Relaxed point defects in BiScO3 (R3c)

Each is one defect in a periodic cell, named by the atoms that it adds and removes. Nearby atoms may have rearranged, and its site needn't be the most stable one. Unless it was free, the lattice is the bulk crystal's, which may come from another functional.

One interstitial Bi atom (Bi13O36Sc12, charge -3), loosely relaxed in r2SCAN:
61
Lattice="5.7556 -6.646 -4.8076 -2.8778 8.3075 -4.8076 5.7556 6.646 4.8076" pbc="T T T"
O 4.124 2.588 -7.979
Sc 2.839 1.764 -6.488
O 4.561 5.167 -5.769
O 1.871 6.124 -5.709
O 4.531 1.158 -5.501
O 2.312 3.496 -5.543
O 7.453 6.059 -5.515
O 5.446 -1.562 -5.383
Bi 6.016 3.321 -4.979
Bi 0.06 3.445 -4.818
Sc 3 4.942 -4.231
Sc 5.74 0.074 -4.031
O 3.911 6.734 -3.679
O 1.345 7.915 -3.475
O 0.289 1.894 -3.265
O 3.286 -3.046 -3.245
O 3.906 -0.397 -3.175
O 1.114 4.547 -3.214
O 6.779 4.545 -3.195
O 7.114 8.956 -3.195
O 3.876 9.632 -3.15
O 6.26 1.827 -3.137
O 4.015 3.679 -3.014
O 8.701 6.669 -2.893
Bi 6.143 6.649 -2.613
Bi 5.942 -3.131 -2.548
O 6.661 -0.987 -2.507
Bi 2.807 1.549 -2.467
Bi 8.7 1.867 -2.466
Bi -0.24 6.592 -2.378
O 1.156 10.145 -2.333
Sc 2.636 8.636 -1.872
Sc 5.665 3.292 -1.751
Sc 2.883 -1.741 -1.692
Sc -0.001 3.397 -1.673
Sc 8.683 -1.374 -1.493
Bi 3.108 5.698 -1.318
O 5.368 5.245 -0.994
O 2.37 -0.031 -0.854
O 4.397 1.781 -0.939
O 1.358 7.207 -0.851
O 1.393 2.253 -0.771
O 4.195 7.572 -0.779
O 8.127 0.377 -0.693
O 10.142 2.198 -0.712
O 7.47 3.049 -0.731
O 7.176 7.27 -0.673
Bi 5.878 -0.172 -0.353
O 4.653 12.105 -0.419
Bi 0.012 0.432 -0.165
O 2.525 9.847 -0.219
Bi 8.52 5.1 -0.015
Sc 3.05 1.206 0.697
Sc 5.563 6.736 0.677
Sc 2.929 11.685 0.717
Sc 8.527 1.804 0.754
Bi 3.063 3.994 0.865
O 6.997 5.464 1.544
O 4.2 10.524 1.849
O 4.19 6.575 2.208
Bi 5.617 3.485 2.257

One interstitial Bi atom (Bi13O36Sc12, charge -2, atomic moments summing to 0.8 μB), loosely relaxed in r2SCAN:
61
Lattice="5.7556 -6.646 -4.8076 -2.8778 8.3075 -4.8076 5.7556 6.646 4.8076" pbc="T T T"
O 3.296 -0.109 -7.719
O 4.551 2.462 -7.636
Sc 2.766 1.662 -6.541
O 5.354 -1.488 -5.68
O 2.403 3.518 -5.537
O 4.415 5.502 -5.489
O 7.417 5.972 -5.545
O 4.469 1.128 -5.41
O 1.656 6.389 -5.358
Bi 2.979 -1.755 -4.897
Bi 5.718 3.302 -4.832
Bi 5.824 -4.938 -4.189
Sc 5.777 0.018 -4.171
Sc 8.646 4.927 -4.082
Sc 2.818 5.031 -4.031
O 0.955 4.597 -3.367
O 0.649 1.799 -3.271
O 1.439 8.751 -3.318
O 4.115 -0.736 -3.196
O 6.111 1.793 -3.209
O 4.191 3.745 -3.193
O 6.917 4.325 -3.18
O 3.345 -3.248 -3.105
O 7.084 -1.136 -3.07
O 3.401 6.794 -3.131
O 3.966 9.542 -3.127
Bi 2.996 1.722 -2.649
Bi -0.264 6.897 -2.451
O 6.519 8.66 -2.509
Bi 2.861 11.424 -2.479
Bi 8.591 1.732 -2.391
Bi 5.717 6.655 -2.395
Bi 5.692 -2.796 -2.249
Sc 0.09 3.454 -1.897
Sc 2.842 -1.691 -1.757
Sc 8.653 -1.635 -1.695
Sc 5.758 3.317 -1.698
Sc 2.852 8.248 -1.695
O 2.162 3.093 -1.2
O 2.479 0.215 -1.013
O 9.977 2.502 -0.88
O 4.426 11.857 -0.868
O 4.555 1.9 -0.839
O 1.464 7.187 -0.773
O 2.345 10.047 -0.84
O 8.45 0.142 -0.691
O 7.41 2.729 -0.704
O 5.179 4.995 -0.669
O 7.338 6.852 -0.735
O 4.59 7.677 -0.724
Bi 5.833 9.907 -0.215
Bi 2.981 5.059 -0.059
Bi 5.793 0.073 -0.035
Sc 2.953 1.681 0.545
Sc 5.817 6.614 0.703
Sc 8.672 1.609 0.805
O 3.271 3.489 1.494
O 7.157 5.254 1.506
O 4.187 10.177 1.487
O 4.003 6.163 1.654
Bi 5.949 6.164 3.767

One interstitial Bi atom (Bi13O36Sc12, atomic moments summing to 0.8 μB), loosely relaxed in r2SCAN:
61
Lattice="5.7556 -6.646 -4.8076 -2.8778 8.3075 -4.8076 5.7556 6.646 4.8076" pbc="T T T"
O 3.467 0.209 -8.175
O 3.913 2.886 -8.025
Sc 2.73 1.582 -6.775
O 1.845 6.044 -5.807
O 4.447 0.759 -5.743
O 4.39 5.404 -5.69
O 2.334 3.365 -5.643
Bi 6.22 3.899 -5.479
O 5.138 -1.858 -5.266
Bi 0.017 3.356 -4.895
O 0.167 8.033 -4.884
Bi 2.971 -1.649 -4.837
Sc 5.814 -0.146 -4.218
Bi 4.069 2.4 -4.189
Sc 2.758 5.185 -4.164
O 2.755 7.012 -3.373
O 6.98 8.56 -3.395
O 3.809 9.482 -3.37
O 7.08 -1.413 -3.259
O 0.475 1.816 -3.286
O 0.996 4.528 -3.304
O 3.177 -3.236 -3.249
O 3.936 -0.51 -3.178
O 6.919 4.536 -3.227
O 5.942 1.613 -3.045
O 4.075 4.276 -2.844
Bi 0.066 6.967 -2.744
Bi 5.793 -3.313 -2.605
Bi 8.591 1.745 -2.556
Bi 5.678 6.436 -2.454
O 0.883 9.018 -2.439
Bi 2.335 1.253 -2.115
Sc 8.632 -1.555 -1.825
Sc 2.963 -1.683 -1.671
Sc 5.739 3.305 -1.719
Sc -0.053 3.391 -1.725
Sc 2.848 8.327 -1.742
O 7.212 6.991 -0.964
O 8 0.171 -0.931
O 10.145 1.91 -0.942
O 7.557 2.851 -0.896
O 4.566 7.682 -0.878
O 1.589 6.912 -0.762
O 4.527 12.017 -0.773
O 1.852 12.914 -0.849
O 1.703 2.911 -0.677
O 5.391 5.037 -0.663
O 2.738 10.121 -0.744
O 4.488 2.079 -0.586
Bi 5.68 0.14 -0.338
Bi 2.935 4.963 -0.167
Sc 8.53 1.628 0.587
Sc 5.702 6.65 0.63
Sc 2.992 11.682 0.718
Sc 2.903 1.737 0.789
O 3.443 3.535 1.6
O 3.927 6.266 1.579
O 4.172 10.335 1.665
O 7.005 5.527 1.821
Bi 5.939 3.46 2.311
Bi 5.684 6.669 4.607

Bi in place of one Sc atom (Bi13O36Sc11), loosely relaxed in r2SCAN:
60
Lattice="5.7556 -6.646 -4.8076 -2.8778 8.3075 -4.8076 5.7556 6.646 4.8076" pbc="T T T"
O 3.48 0.153 -8.061
O 3.89 2.923 -8.082
Bi 2.886 1.665 -6.395
O 2.174 3.711 -5.66
O 5.327 -1.521 -5.606
O 5.012 1.271 -5.644
O 4.424 5.354 -5.606
O 1.798 6.343 -5.618
Bi 5.843 3.359 -4.827
Sc 5.778 0.016 -4.123
Sc 2.871 5 -4.149
Sc 8.655 5.008 -4.07
O 3.941 -0.458 -3.269
O 3.37 -3.223 -3.161
O 0.487 1.746 -3.211
O 6.28 1.814 -3.197
O 4.183 3.677 -3.246
O 1.088 4.472 -3.209
O 3.292 6.785 -3.204
O 7.024 8.547 -3.242
O 1.312 8.705 -3.176
O 7.069 -1.241 -3.138
O 6.884 4.516 -3.124
O 3.989 9.498 -3.138
Bi 5.719 -3.172 -2.456
Bi 8.629 1.638 -2.394
Bi 2.838 1.674 -2.424
Bi 5.679 6.53 -2.436
Bi 0.172 6.633 -2.439
Bi 2.875 11.609 -2.396
Sc 8.635 -1.67 -1.698
Sc 2.859 -1.634 -1.727
Sc -0.006 3.326 -1.708
Sc 5.733 3.284 -1.705
Sc 2.924 8.307 -1.689
O 2.349 0.138 -0.82
O 8.172 0.121 -0.774
O 4.417 1.992 -0.803
O 10.2 2.03 -0.761
O 1.784 2.839 -0.808
O 5.127 5.035 -0.799
O 7.22 6.681 -0.825
O 1.7 6.928 -0.777
O 4.69 7.784 -0.801
O 4.471 11.98 -0.776
O 1.784 12.776 -0.76
O 7.507 2.808 -0.747
O 2.442 10.071 -0.725
Bi 5.738 0.024 -0.014
Bi 8.617 4.896 -0.032
Bi 2.878 4.984 -0.016
Bi 5.692 9.995 -0.019
Sc 8.629 1.628 0.732
Sc 2.859 1.671 0.7
Sc 5.735 6.606 0.69
O 3.347 3.424 1.643
O 7.045 5.259 1.598
O 3.966 6.149 1.63
O 4.176 10.333 1.66
Bi 5.739 6.658 4.741

Bi in place of one Sc atom (Bi13O36Sc11, charge -2), relaxed in r2SCAN:
60
Lattice="5.7556 -6.646 -4.8076 -2.8778 8.3075 -4.8076 5.7556 6.646 4.8076" pbc="T T T"
Bi 2.945 1.64 -9.508
O 3.536 0.057 -8.068
O 3.901 3.047 -8.027
Bi 2.868 1.703 -6.11
O 2.161 3.824 -5.755
O 5.068 1.286 -5.717
O 5.254 -1.495 -5.638
O 4.424 5.379 -5.643
O 1.764 6.403 -5.573
Bi 5.861 3.401 -4.817
Sc 5.79 0.012 -4.172
Sc 2.853 5.095 -4.208
O 3.907 -0.41 -3.277
O 3.402 -3.207 -3.183
O 7.108 -1.177 -3.164
O 0.506 1.708 -3.16
O 6.152 1.814 -3.204
O 4.177 3.774 -3.226
O 1.133 4.41 -3.241
O 3.308 6.806 -3.193
O 6.866 8.527 -3.16
O 1.289 8.691 -3.153
O 6.921 4.486 -3.131
O 3.968 9.526 -3.117
Bi 2.858 1.742 -3.002
Bi 5.806 -3.247 -2.588
Bi 0.1 6.701 -2.546
Bi 8.653 1.633 -2.375
Bi 5.7 6.576 -2.444
Sc 2.853 -1.597 -1.682
Sc 8.663 -1.643 -1.689
Sc 0.033 3.336 -1.69
Sc 5.696 3.29 -1.669
Sc 2.897 8.273 -1.698
O 8.173 0.147 -0.771
O 10.154 2.092 -0.783
O 7.501 2.822 -0.751
O 7.193 6.655 -0.813
O 1.673 6.911 -0.792
O 4.673 7.767 -0.792
O 4.509 11.88 -0.813
O 1.8 12.75 -0.752
O 5.174 5.028 -0.74
O 2.402 10.044 -0.745
O 2.273 -0.063 -0.494
O 4.605 2.083 -0.511
O 1.64 3.045 -0.528
Bi 5.693 0.099 -0.032
Bi 8.63 4.844 -0.045
Bi 2.85 4.957 -0.034
Bi 5.69 9.999 -0.048
Sc 2.852 1.705 0.553
Sc 8.622 1.622 0.747
Sc 5.721 6.57 0.717
Sc 2.918 11.614 0.7
O 7.046 5.248 1.625
O 4.203 10.296 1.614
O 3.364 3.455 1.683
O 3.993 6.2 1.705
Bi 5.703 3.271 2.345

Bi in place of one Sc atom (Bi13O36Sc11, charge -4), loosely relaxed in r2SCAN:
60
Lattice="5.7556 -6.646 -4.8076 -2.8778 8.3075 -4.8076 5.7556 6.646 4.8076" pbc="T T T"
Bi 2.922 1.577 -9.5
O 3.829 3.144 -8.186
O 3.614 0.014 -8.108
Bi 2.953 1.978 -5.963
O 1.949 4.017 -5.856
O 5.047 1.02 -5.8
O 4.355 5.413 -5.667
O 5.278 -1.632 -5.596
O 1.79 6.545 -5.626
Bi 5.383 3.378 -4.978
Sc 5.799 -0.004 -4.197
Sc 2.791 5.147 -4.243
Sc 8.596 4.884 -4.065
O 3.831 -0.392 -3.375
O 3.446 -3.208 -3.254
O 1.126 4.334 -3.291
O 5.913 1.786 -3.193
O 3.249 6.838 -3.236
O 6.9 8.464 -3.247
O 7.123 -1.159 -3.149
O 0.588 1.617 -3.073
O 4.225 4.039 -3.118
O 1.244 8.698 -3.123
O 4.024 9.518 -3.091
Bi 2.894 1.774 -2.975
O 7.102 4.598 -2.777
Bi 5.752 -3.181 -2.69
Bi 0.08 6.635 -2.632
Bi 8.641 1.563 -2.383
Bi 5.814 6.485 -2.379
Bi 2.899 11.505 -2.408
Sc 8.684 -1.696 -1.68
Sc 2.862 -1.577 -1.733
Sc 0.056 3.273 -1.72
Sc 5.737 3.29 -1.704
Sc 2.913 8.23 -1.675
O 8.172 0.097 -0.779
O 10.158 2.006 -0.842
O 1.711 6.884 -0.759
O 4.582 11.887 -0.837
O 7.499 2.719 -0.744
O 1.782 3.044 -0.703
O 7.231 6.645 -0.734
O 4.661 7.699 -0.724
O 2.664 10.016 -0.737
O 1.805 12.701 -0.705
O 2.303 -0.034 -0.554
O 5.194 4.986 -0.647
O 4.606 2.121 -0.483
Bi 8.619 4.859 -0.156
Bi 5.629 9.948 -0.104
Bi 5.711 0.139 -0.028
Bi 2.906 4.955 -0.033
Sc 2.856 1.711 0.54
Sc 8.654 1.592 0.729
Sc 5.762 6.532 0.766
O 7.057 5.176 1.626
O 4.227 10.244 1.621
O 3.305 3.44 1.694
O 4.019 6.191 1.771

Bi in place of one Sc atom (Bi13O36Sc11, charge -3, atomic moments summing to 0.8 μB), relaxed in r2SCAN:
60
Lattice="5.7556 -6.646 -4.8076 -2.8778 8.3075 -4.8076 5.7556 6.646 4.8076" pbc="T T T"
Bi 2.932 1.611 -9.495
O 3.543 0.043 -8.054
O 3.869 3.054 -8.036
Bi 2.772 1.76 -6.043
O 2.174 3.944 -5.805
O 5.07 1.274 -5.748
O 5.275 -1.494 -5.632
O 4.43 5.392 -5.63
O 1.76 6.478 -5.551
O 7.522 6.097 -5.518
Bi 5.835 3.422 -4.828
Sc 5.791 0.042 -4.185
Sc 2.847 5.132 -4.214
O 3.889 -0.379 -3.302
O 3.433 -3.21 -3.164
O 7.112 -1.13 -3.157
O 6.124 1.826 -3.206
O 4.184 3.824 -3.209
O 1.205 4.32 -3.218
O 3.331 6.836 -3.2
O 6.829 8.493 -3.175
O 6.937 4.468 -3.129
O 1.282 8.691 -3.149
O 3.966 9.561 -3.089
O 0.453 1.626 -3.041
Bi 2.845 1.791 -2.985
Bi 5.827 -3.224 -2.645
Bi 0.072 6.706 -2.558
Bi 5.718 6.534 -2.451
Bi 8.668 1.643 -2.362
Sc 2.839 -1.598 -1.677
Sc 8.665 -1.639 -1.677
Sc 0.029 3.321 -1.689
Sc 5.697 3.286 -1.669
Sc 2.907 8.281 -1.688
O 4.437 11.955 -0.856
O 8.179 0.148 -0.757
O 7.228 6.561 -0.82
O 1.695 6.926 -0.776
O 4.683 7.729 -0.787
O 10.14 2.097 -0.746
O 7.486 2.802 -0.746
O 5.169 5.007 -0.727
O 2.381 10.042 -0.737
O 2.266 -0.049 -0.489
O 4.568 2.088 -0.528
O 1.64 3.048 -0.522
Bi 8.667 4.845 -0.06
Bi 5.83 9.829 -0.062
Bi 5.687 0.119 -0.034
Bi 2.847 4.963 -0.025
Sc 2.838 1.713 0.575
Sc 5.738 6.532 0.726
Sc 2.965 11.573 0.702
Sc 8.618 1.628 0.758
O 7.07 5.231 1.61
O 3.302 3.454 1.697
O 4.011 6.175 1.713
O 4.2 10.261 1.657
Bi 5.729 3.29 2.374

Bi in place of one Sc atom (Bi13O36Sc11, charge -1, atomic moments summing to 0.8 μB), loosely relaxed in r2SCAN:
60
Lattice="5.7556 -6.646 -4.8076 -2.8778 8.3075 -4.8076 5.7556 6.646 4.8076" pbc="T T T"
Bi 2.92 1.672 -9.551
O 3.495 0.118 -8.027
O 3.895 3 -8.038
Bi 2.861 1.701 -6.208
O 5.046 1.295 -5.681
O 2.15 3.79 -5.715
O 5.295 -1.494 -5.614
O 4.42 5.369 -5.618
O 1.796 6.392 -5.619
Bi 5.871 3.387 -4.825
Sc 2.86 5.053 -4.172
Sc 5.793 0.025 -4.14
Sc 8.66 5.002 -4.067
O 3.911 -0.396 -3.266
O 3.389 -3.201 -3.161
O 0.505 1.727 -3.177
O 6.246 1.829 -3.215
O 4.149 3.692 -3.23
O 1.089 4.458 -3.242
O 3.283 6.793 -3.193
O 1.301 8.71 -3.178
O 7.088 -1.199 -3.141
O 6.888 4.517 -3.12
O 6.948 8.559 -3.129
O 3.98 9.522 -3.116
Bi 2.838 1.72 -2.744
Bi 5.751 -3.19 -2.517
Bi 5.691 6.566 -2.453
Bi 0.131 6.677 -2.488
Bi 8.659 1.632 -2.363
Bi 2.849 11.593 -2.415
Sc 8.652 -1.658 -1.69
Sc 2.844 -1.603 -1.696
Sc 0.017 3.346 -1.689
Sc 5.719 3.28 -1.687
Sc 2.915 8.29 -1.696
O 8.202 0.131 -0.752
O 5.14 5.028 -0.775
O 7.199 6.66 -0.827
O 1.678 6.928 -0.792
O 4.676 7.768 -0.788
O 4.484 11.931 -0.783
O 1.788 12.745 -0.752
O 2.263 0.039 -0.664
O 4.502 1.986 -0.728
O 10.184 2.081 -0.75
O 7.504 2.819 -0.737
O 1.767 2.948 -0.748
O 2.417 10.054 -0.725
Bi 5.714 0.075 -0.031
Bi 8.617 4.859 -0.034
Bi 2.866 4.96 -0.034
Bi 5.674 10.009 -0.029
Sc 2.852 1.693 0.599
Sc 5.718 6.585 0.707
Sc 8.636 1.624 0.762
O 3.358 3.442 1.642
O 7.046 5.248 1.6
O 4.185 10.314 1.644
O 3.981 6.17 1.674

One interstitial O atom (Bi12O37Sc12), loosely relaxed in r2SCAN:
61
Lattice="5.7556 -6.646 -4.8076 -2.8778 8.3075 -4.8076 5.7556 6.646 4.8076" pbc="T T T"
Bi 2.893 1.687 -9.564
O 3.318 0.084 -7.96
O 4.044 2.71 -7.867
Sc 2.837 1.662 -6.461
O 5.22 -1.523 -5.628
O 2.342 3.458 -5.571
O 4.45 5.308 -5.578
O 1.816 6.194 -5.621
O 4.581 1.168 -5.499
Bi 5.69 3.291 -4.803
Sc 5.755 -0.028 -4.105
Sc 2.816 4.989 -4.103
Sc 8.582 4.97 -4.096
O 0.93 4.618 -3.306
O 3.362 -3.199 -3.195
O 3.975 -0.525 -3.179
O 0.533 1.827 -3.195
O 6.121 1.771 -3.165
O 4.13 3.679 -3.184
O 6.794 4.486 -3.187
O 3.334 6.762 -3.181
O 1.303 8.681 -3.182
O 7.063 8.687 -3.164
O 3.967 9.48 -3.161
O 7.064 -1.285 -3.135
Bi 3.021 1.558 -2.549
Bi 5.782 -3.316 -2.41
Bi 8.596 1.641 -2.402
Bi 5.713 6.637 -2.372
Bi -0.095 6.689 -2.391
Sc 2.88 -1.659 -1.688
Sc 8.63 -1.673 -1.664
Sc -0.057 3.335 -1.748
Sc 5.726 3.314 -1.688
Sc 2.84 8.322 -1.698
O 2.009 3.235 -1.21
O 2.384 0.181 -0.825
O 4.425 1.97 -0.816
O 10.112 1.982 -0.842
O 7.498 2.84 -0.761
O 7.285 6.987 -0.762
O 1.517 7.052 -0.758
O 2.367 10.114 -0.798
O 4.458 11.986 -0.761
O 1.8 12.825 -0.776
O 8.11 0.094 -0.743
O 5.264 5.096 -0.745
O 4.59 7.753 -0.746
O 1.159 2.641 -0.139
Bi 5.768 0.001 -0.007
Bi 8.611 4.954 -0.009
Bi 2.966 5.156 0.042
Bi 5.708 10.005 -0.046
Sc 8.618 1.65 0.712
Sc 2.898 1.655 0.717
Sc 5.795 6.691 0.752
O 3.395 3.49 1.575
O 7.074 5.35 1.643
O 4.118 10.262 1.608
O 4.011 6.222 1.715
Bi 5.745 3.334 2.407

One interstitial O atom (Bi12O37Sc12, charge +2), loosely relaxed in r2SCAN:
61
Lattice="5.7556 -6.646 -4.8076 -2.8778 8.3075 -4.8076 5.7556 6.646 4.8076" pbc="T T T"
O 3.485 0.116 -8.057
O 3.917 2.875 -7.983
Sc 2.859 1.588 -6.589
O 1.589 3.301 -6.001
O 5.328 -1.558 -5.579
O 4.687 1.146 -5.63
O 4.468 5.337 -5.572
O 1.864 6.11 -5.635
O 2.7 3.114 -5.073
Bi 2.941 -1.69 -4.834
Bi 5.676 3.333 -4.826
Sc 5.763 0.044 -4.109
Sc 8.58 5.021 -4.132
Sc 2.893 5.06 -4.061
O 7.062 8.477 -3.369
O 3.459 -3.192 -3.266
O 1.005 4.481 -3.304
O 4.017 -0.509 -3.166
O 0.489 1.812 -3.235
O 6.203 1.834 -3.16
O 6.803 4.623 -3.197
O 3.95 9.522 -3.223
O 7.044 -1.31 -3.138
O 4.195 3.742 -3.115
O 3.309 6.81 -3.128
O 1.288 8.71 -3.124
Bi 5.838 -3.127 -2.526
Bi 5.784 6.635 -2.5
Bi 8.576 1.637 -2.433
Bi 2.953 1.66 -2.393
Bi 0.01 6.682 -2.42
Sc 2.937 -1.703 -1.719
Sc 8.684 -1.645 -1.674
Sc 0.014 3.304 -1.659
Sc 5.756 3.381 -1.671
Sc 2.837 8.358 -1.685
O 7.295 6.927 -0.871
O 2.511 0.071 -0.756
O 8.088 0.139 -0.815
O 10.208 1.97 -0.824
O 1.783 2.789 -0.794
O 7.569 2.882 -0.795
O 5.182 5.202 -0.776
O 2.313 10.162 -0.807
O 4.635 11.667 -0.801
O 1.912 12.874 -0.823
O 4.475 2.059 -0.734
O 1.641 7.012 -0.706
O 4.734 8.165 -0.732
Bi 0.048 0.049 -0.089
Bi 5.73 0.057 -0.001
Bi 2.906 5.02 -0.029
Bi 5.572 9.944 0.124
Sc 8.661 1.645 0.687
Sc 2.846 1.659 0.734
Sc 5.813 6.613 0.702
O 7.088 5.315 1.64
O 3.962 6.175 1.583
O 4.117 10.31 1.637
O 3.386 3.455 1.651
Bi 5.686 3.272 2.298

One interstitial O atom (Bi12O37Sc12, charge +1, atomic moments summing to 0.9 μB), loosely relaxed in r2SCAN:
61
Lattice="5.7556 -6.646 -4.8076 -2.8778 8.3075 -4.8076 5.7556 6.646 4.8076" pbc="T T T"
O 3.456 0.121 -8.039
O 3.919 2.872 -8.016
Sc 2.89 1.589 -6.583
O 1.826 3.372 -6.067
O 4.715 1.15 -5.651
O 5.3 -1.563 -5.587
O 4.427 5.324 -5.604
O 1.84 6.141 -5.64
O 2.809 3.085 -5.019
Bi 2.919 -1.682 -4.837
Bi 5.694 3.357 -4.789
Sc 5.756 0.042 -4.131
Sc 8.591 5.017 -4.117
Sc 2.883 5.056 -4.071
O 1.042 4.484 -3.264
O 7.044 8.495 -3.342
O 3.433 -3.197 -3.248
O 7.05 -1.273 -3.161
O 3.992 -0.489 -3.2
O 0.487 1.791 -3.202
O 6.209 1.819 -3.175
O 6.832 4.577 -3.179
O 3.317 6.811 -3.165
O 3.962 9.517 -3.202
O 4.215 3.781 -3.092
O 1.287 8.696 -3.149
Bi 5.806 -3.124 -2.54
Bi 8.593 1.646 -2.421
Bi 2.911 1.686 -2.401
Bi 5.758 6.637 -2.441
Bi 0.03 6.651 -2.423
Sc 2.91 -1.667 -1.723
Sc 8.648 -1.657 -1.687
Sc 0.014 3.308 -1.688
Sc 5.763 3.359 -1.67
Sc 2.844 8.33 -1.692
O 2.468 0.109 -0.788
O 8.093 0.135 -0.814
O 10.215 1.971 -0.813
O 1.788 2.827 -0.793
O 7.574 2.86 -0.791
O 7.311 6.956 -0.842
O 2.366 10.124 -0.782
O 4.509 11.873 -0.81
O 1.827 12.843 -0.797
O 4.473 2.049 -0.744
O 5.234 5.142 -0.743
O 1.617 6.993 -0.748
O 4.675 7.931 -0.748
Bi 5.727 0.064 -0.011
Bi 2.916 5.006 -0.011
Bi 5.583 9.947 0.042
Sc 8.653 1.636 0.685
Sc 2.852 1.666 0.715
Sc 5.795 6.625 0.714
O 3.341 3.456 1.635
O 7.085 5.315 1.63
O 3.972 6.162 1.617
O 4.131 10.324 1.645
Bi 5.733 3.305 2.367
Bi 5.766 6.675 4.729

One Bi vacancy (Bi11O36Sc12, charge -1), loosely relaxed in r2SCAN:
59
Lattice="5.7556 -6.646 -4.8076 -2.8778 8.3075 -4.8076 5.7556 6.646 4.8076" pbc="T T T"
O 3.838 3.304 -7.873
O 3.484 0.001 -7.779
Bi 2.882 5.026 -7.099
Sc 2.866 1.673 -6.715
O 5.257 -1.522 -5.688
O 4.706 1.25 -5.654
O 2.386 3.496 -5.596
O 4.432 5.345 -5.611
O 1.808 6.209 -5.643
Bi 5.811 3.328 -4.795
Sc 5.718 -0.012 -4.169
Sc 2.869 5.013 -4.07
O 3.891 -0.474 -3.324
O 3.805 -3.274 -3.195
O 6.795 -1.595 -3.177
O 0.524 1.755 -3.234
O 6.123 1.753 -3.183
O 4.218 3.783 -3.171
O 1.07 4.486 -3.246
O 3.31 6.82 -3.212
O 1.293 8.801 -3.158
O 4.02 9.502 -3.195
O 6.948 4.439 -3.148
O 6.839 8.606 -2.901
Bi -0.057 6.616 -2.455
Bi 2.916 1.682 -2.438
Bi 8.63 1.74 -2.431
Bi 5.757 6.713 -2.425
Bi 2.837 11.53 -2.421
Sc 2.847 -1.603 -1.753
Sc 8.699 -1.652 -1.702
Sc -0.007 3.262 -1.737
Sc 5.778 3.346 -1.687
Sc 2.853 8.265 -1.68
O 2.543 0.16 -0.853
O 10.136 2.053 -0.889
O 1.819 2.872 -0.863
O 4.484 11.949 -0.856
O 8.119 0.117 -0.809
O 4.44 2.104 -0.759
O 7.365 6.923 -0.77
O 4.677 7.762 -0.782
O 2.445 10.029 -0.758
O 1.715 12.643 -0.811
O 7.52 2.827 -0.738
O 5.233 5.069 -0.698
O 1.598 6.976 -0.706
Bi 8.621 5.062 -0.174
Bi 2.977 4.925 -0.097
Bi 5.75 9.948 -0.071
Bi 5.751 0.14 0.017
Sc 8.796 1.563 0.659
Sc 2.766 1.671 0.661
Sc 2.911 11.732 0.679
Sc 5.752 6.594 0.752
O 3.346 3.483 1.544
O 7.107 5.194 1.538
O 3.868 6.18 1.585
O 4.204 10.292 1.551

One Bi vacancy (Bi11O36Sc12, charge -2, atomic moments summing to 0.9 μB), loosely relaxed in r2SCAN:
59
Lattice="5.7556 -6.646 -4.8076 -2.8778 8.3075 -4.8076 5.7556 6.646 4.8076" pbc="T T T"
O 3.991 3.101 -7.789
O 3.453 -0.045 -7.745
Bi 2.901 4.973 -7.189
Sc 2.876 1.661 -6.698
O 5.294 -1.542 -5.656
O 4.696 1.217 -5.617
O 2.388 3.473 -5.58
O 4.434 5.36 -5.617
O 1.794 6.176 -5.639
Bi 5.776 3.346 -4.826
Sc 5.749 0.009 -4.152
Sc 2.865 5.008 -4.108
O 3.942 -0.486 -3.283
O 3.523 -3.226 -3.214
O 6.976 -1.415 -3.198
O 0.514 1.763 -3.234
O 6.153 1.778 -3.2
O 4.207 3.766 -3.197
O 1.07 4.498 -3.239
O 6.915 4.455 -3.19
O 3.329 6.809 -3.229
O 1.303 8.755 -3.188
O 3.987 9.494 -3.221
O 6.85 8.666 -2.89
Bi 2.921 1.664 -2.421
Bi 8.629 1.733 -2.418
Bi -0.082 6.616 -2.442
Bi 5.792 6.73 -2.409
Bi 2.842 11.56 -2.411
Sc 2.851 -1.633 -1.74
Sc 8.686 -1.637 -1.701
Sc -0.004 3.26 -1.746
Sc 5.764 3.363 -1.715
Sc 2.859 8.274 -1.713
O 2.561 0.15 -0.853
O 10.121 2.103 -0.856
O 8.126 0.128 -0.804
O 4.454 2.098 -0.782
O 7.504 2.837 -0.772
O 1.802 2.853 -0.837
O 7.346 6.944 -0.755
O 1.59 6.995 -0.751
O 4.668 7.788 -0.795
O 2.431 10.035 -0.788
O 4.474 11.951 -0.831
O 1.72 12.649 -0.82
O 5.247 5.093 -0.738
Bi 8.637 5.004 -0.1
Bi 5.776 9.952 -0.062
Bi 5.731 0.093 -0.011
Bi 2.912 4.956 -0.047
Sc 2.775 1.639 0.667
Sc 8.749 1.577 0.677
Sc 5.762 6.606 0.721
Sc 2.905 11.724 0.68
O 3.354 3.464 1.556
O 7.09 5.252 1.562
O 3.918 6.172 1.588
O 4.194 10.288 1.556
